Relaxed structures from a DFT study of the reaction H2(g) + Cl* → H* + HCl(g) (exchange with a surface group; the two bonds swap partners) at a surface Si atom on Cl-covered Si(001)-2×1, with one P atom just under the site

They can include metastable forms and reference structures, such as a clean host or a free molecule. Learned potentials proposed many of the starting structures, and made any amorphous part.

A slab (Cl16H34PSi111, net moment 1 μB), relaxed in r2SCAN+rVV10 with the first 64 atoms held:
162
Lattice="15.3748 0 0 0 15.3748 0 0 0 27.5" pbc="T T F"
H 1.922 0.789 6
H 5.766 0.789 6
H 9.609 0.789 6
H 13.453 0.789 6
H 1.922 3.055 6
H 5.766 3.055 6
H 9.609 3.055 6
H 13.453 3.055 6
H 1.922 4.633 6
H 5.766 4.633 6
H 9.609 4.633 6
H 13.453 4.633 6
H 1.922 6.899 6
H 5.766 6.899 6
H 9.609 6.899 6
H 13.453 6.899 6
H 1.922 8.476 6
H 5.766 8.476 6
H 9.609 8.476 6
H 13.453 8.476 6
H 1.922 10.742 6
H 5.766 10.742 6
H 9.609 10.742 6
H 13.453 10.742 6
H 1.922 12.32 6
H 5.766 12.32 6
H 9.609 12.32 6
H 13.453 12.32 6
H 1.922 14.586 6
H 5.766 14.586 6
H 9.609 14.586 6
H 13.453 14.586 6
Si 1.922 1.922 6.968
Si 5.766 1.922 6.968
Si 9.609 1.922 6.968
Si 13.453 1.922 6.968
Si 1.922 5.766 6.968
Si 5.766 5.766 6.968
Si 9.609 5.766 6.968
Si 13.453 5.766 6.968
Si 1.922 9.609 6.968
Si 5.766 9.609 6.968
Si 9.609 9.609 6.968
Si 13.453 9.609 6.968
Si 1.922 13.453 6.968
Si 5.766 13.453 6.968
Si 9.609 13.453 6.968
Si 13.453 13.453 6.968
Si 0 1.922 8.327
Si 3.844 1.922 8.327
Si 7.687 1.922 8.327
Si 11.531 1.922 8.327
Si 0 5.766 8.327
Si 3.844 5.766 8.327
Si 7.687 5.766 8.327
Si 11.531 5.766 8.327
Si 0 9.609 8.327
Si 3.844 9.609 8.327
Si 7.687 9.609 8.327
Si 11.531 9.609 8.327
Si 0 13.453 8.327
Si 3.844 13.453 8.327
Si 7.687 13.453 8.327
Si 11.531 13.453 8.327
Si 7.657 -0.001 9.682
Si 15.34 0 9.685
Si 3.875 3.847 9.685
Si 7.662 3.843 9.676
Si 11.561 3.847 9.686
Si 15.349 3.845 9.685
Si 3.875 7.683 9.685
Si 7.661 7.688 9.675
Si 11.561 7.684 9.686
Si 15.348 7.686 9.685
Si 3.87 11.533 9.681
Si 7.657 11.533 9.682
Si 11.561 11.533 9.682
Si 15.341 11.531 9.685
Si 3.869 15.373 9.681
Si 11.56 15.372 9.682
Si 1.918 -0.001 10.963
Si 1.928 3.843 10.968
Si 9.602 3.823 10.965
Si 1.928 7.688 10.968
Si 9.602 7.708 10.964
Si 1.919 11.532 10.962
Si 9.609 11.547 10.958
Si 9.609 15.359 10.958
Si 5.78 3.831 11.111
Si 13.455 3.841 11.115
Si 5.779 7.699 11.112
Si 13.454 7.69 11.115
Si 5.761 11.542 11.108
Si 13.449 11.533 11.12
Si 5.76 15.364 11.108
Si 13.448 15.373 11.12
Si 9.636 5.766 12.245
Si 1.92 1.919 12.285
Si 9.612 1.901 12.26
Si 1.957 5.765 12.289
Si 1.92 9.612 12.285
Si 9.611 9.63 12.26
Si 1.917 13.453 12.285
Si 9.603 13.453 12.285
Si 5.751 1.908 12.497
Si 13.446 1.923 12.514
Si 5.789 5.765 12.488
Si 13.464 5.766 12.498
Si 5.751 9.623 12.497
Si 13.447 9.608 12.514
Si 5.765 13.453 12.514
Si 13.444 13.453 12.517
Si 7.773 1.897 13.71
P 7.83 5.766 13.672
Si 7.773 9.634 13.709
Si 0.09 1.92 13.763
Si 3.749 1.917 13.766
Si 11.421 1.914 13.753
Si 0.109 5.765 13.758
Si 3.789 5.765 13.799
Si 11.443 5.766 13.755
Si 0.09 9.61 13.763
Si 3.748 9.615 13.766
Si 11.421 9.617 13.752
Si 0.086 13.453 13.764
Si 3.749 13.453 13.761
Si 7.778 13.454 13.764
Si 11.427 13.453 13.765
Si 8.399 3.831 14.841
Si 8.401 7.702 14.842
Si 10.798 3.844 14.928
Si 10.8 7.687 14.928
Si 0.709 -0.001 14.976
Si 8.398 0.007 14.956
Si 10.806 0 14.963
Si 0.714 3.843 14.971
Si 3.136 3.835 14.986
Si 0.715 7.688 14.971
Si 3.136 7.696 14.986
Si 0.709 11.532 14.976
Si 3.128 11.536 14.978
Si 8.396 11.525 14.955
Si 10.804 11.531 14.962
Si 3.128 15.37 14.977
Cl 7.551 3.986 16.702
Cl 7.557 7.549 16.705
Cl 0.007 0.002 16.911
Cl 7.673 0.042 16.885
Cl 11.517 0.011 16.896
Cl -0.002 3.848 16.902
Cl 3.801 3.826 16.934
Cl 11.421 3.859 16.891
Cl 3.804 7.707 16.933
Cl 11.426 7.672 16.889
Cl 15.373 7.681 16.901
Cl 0.007 11.528 16.912
Cl 3.828 11.536 16.913
Cl 7.669 11.489 16.883
Cl 11.513 11.519 16.898
Cl 3.828 15.371 16.913
H 9.625 9.832 19.067
H 9.366 9.271 19.48

A slab (Cl16H34PSi111, net moment 1 μB), relaxed in r2SCAN+rVV10 with the first 64 atoms held:
162
Lattice="15.3748 0 0 0 15.3748 0 0 0 27.5" pbc="T T F"
H 1.922 0.789 6
H 5.766 0.789 6
H 9.609 0.789 6
H 13.453 0.789 6
H 1.922 3.055 6
H 5.766 3.055 6
H 9.609 3.055 6
H 13.453 3.055 6
H 1.922 4.633 6
H 5.766 4.633 6
H 9.609 4.633 6
H 13.453 4.633 6
H 1.922 6.899 6
H 5.766 6.899 6
H 9.609 6.899 6
H 13.453 6.899 6
H 1.922 8.476 6
H 5.766 8.476 6
H 9.609 8.476 6
H 13.453 8.476 6
H 1.922 10.742 6
H 5.766 10.742 6
H 9.609 10.742 6
H 13.453 10.742 6
H 1.922 12.32 6
H 5.766 12.32 6
H 9.609 12.32 6
H 13.453 12.32 6
H 1.922 14.586 6
H 5.766 14.586 6
H 9.609 14.586 6
H 13.453 14.586 6
Si 1.922 1.922 6.968
Si 5.766 1.922 6.968
Si 9.609 1.922 6.968
Si 13.453 1.922 6.968
Si 1.922 5.766 6.968
Si 5.766 5.766 6.968
Si 9.609 5.766 6.968
Si 13.453 5.766 6.968
Si 1.922 9.609 6.968
Si 5.766 9.609 6.968
Si 9.609 9.609 6.968
Si 13.453 9.609 6.968
Si 1.922 13.453 6.968
Si 5.766 13.453 6.968
Si 9.609 13.453 6.968
Si 13.453 13.453 6.968
Si 0 1.922 8.327
Si 3.844 1.922 8.327
Si 7.687 1.922 8.327
Si 11.531 1.922 8.327
Si 0 5.766 8.327
Si 3.844 5.766 8.327
Si 7.687 5.766 8.327
Si 11.531 5.766 8.327
Si 0 9.609 8.327
Si 3.844 9.609 8.327
Si 7.687 9.609 8.327
Si 11.531 9.609 8.327
Si 0 13.453 8.327
Si 3.844 13.453 8.327
Si 7.687 13.453 8.327
Si 11.531 13.453 8.327
Si 3.871 -0.001 9.682
Si 7.657 -0.001 9.682
Si 15.341 -0.001 9.682
Si 3.878 3.848 9.687
Si 7.66 3.843 9.678
Si 11.556 3.848 9.687
Si 15.351 3.844 9.683
Si 3.877 7.683 9.687
Si 7.66 7.688 9.677
Si 11.556 7.683 9.687
Si 15.35 7.687 9.682
Si 3.872 11.532 9.682
Si 7.657 11.532 9.682
Si 11.56 11.533 9.681
Si 15.342 11.532 9.682
Si 11.559 15.372 9.681
Si 1.929 3.844 10.968
Si 9.597 3.828 10.972
Si 1.928 7.687 10.967
Si 9.597 7.704 10.971
Si 1.92 11.533 10.959
Si 9.608 11.546 10.957
Si 1.918 15.372 10.959
Si 9.608 15.361 10.958
Si 5.781 3.836 11.12
Si 13.455 3.837 11.106
Si 5.781 7.695 11.118
Si 13.454 7.694 11.106
Si 5.763 11.539 11.111
Si 13.451 11.537 11.112
Si 5.763 15.367 11.111
Si 13.449 15.368 11.112
Si 1.919 1.917 12.28
Si 9.61 1.902 12.262
Si 1.957 5.765 12.291
Si 9.624 5.766 12.262
Si 1.92 9.613 12.28
Si 9.611 9.631 12.261
Si 1.917 13.452 12.281
Si 9.605 13.453 12.282
Si 5.754 1.912 12.503
Si 13.448 1.916 12.502
Si 5.787 5.766 12.509
Si 13.466 5.765 12.48
Si 5.754 9.618 12.503
Si 13.45 9.614 12.501
Si 5.767 13.453 12.513
Si 13.445 13.453 12.513
Si 7.777 1.9 13.722
Si 11.43 1.907 13.742
Si 0.099 5.764 13.747
P 7.831 5.767 13.72
Si 11.457 5.765 13.739
Si 7.778 9.633 13.72
Si 11.431 9.625 13.741
Si 0.085 1.914 13.754
Si 3.744 1.913 13.762
Si 3.778 5.763 13.815
Si 0.086 9.615 13.755
Si 3.745 9.614 13.764
Si 0.086 13.452 13.761
Si 3.748 13.451 13.756
Si 7.781 13.453 13.762
Si 11.429 13.453 13.761
Si 8.444 3.817 14.866
Si 10.84 3.842 14.915
Si 8.448 7.717 14.864
Si 10.843 7.69 14.914
Si 8.403 0.004 14.958
Si 10.81 -0.001 14.96
Si 0.691 3.84 14.96
Si 3.107 3.82 14.986
Si 0.693 7.688 14.96
Si 3.109 7.705 14.987
Si 0.708 11.532 14.973
Si 3.127 11.536 14.974
Si 8.402 11.528 14.957
Si 10.81 11.532 14.96
Si 0.708 15.372 14.973
Si 3.127 15.366 14.974
H 5.653 5.421 15.901
H 5.693 6.155 16.011
Cl 7.739 3.904 16.792
Cl 7.751 7.638 16.795
Cl 0.006 0.003 16.908
Cl 7.679 0.026 16.887
Cl 11.525 0.013 16.893
Cl 15.347 3.848 16.889
Cl 11.487 3.859 16.869
Cl 11.492 7.674 16.867
Cl 15.349 7.68 16.889
Cl 0.008 11.525 16.909
Cl 3.831 11.548 16.909
Cl 7.677 11.505 16.886
Cl 11.523 11.52 16.893
Cl 3.831 15.357 16.908
Cl 3.722 3.745 16.952
Cl 3.721 7.786 16.955
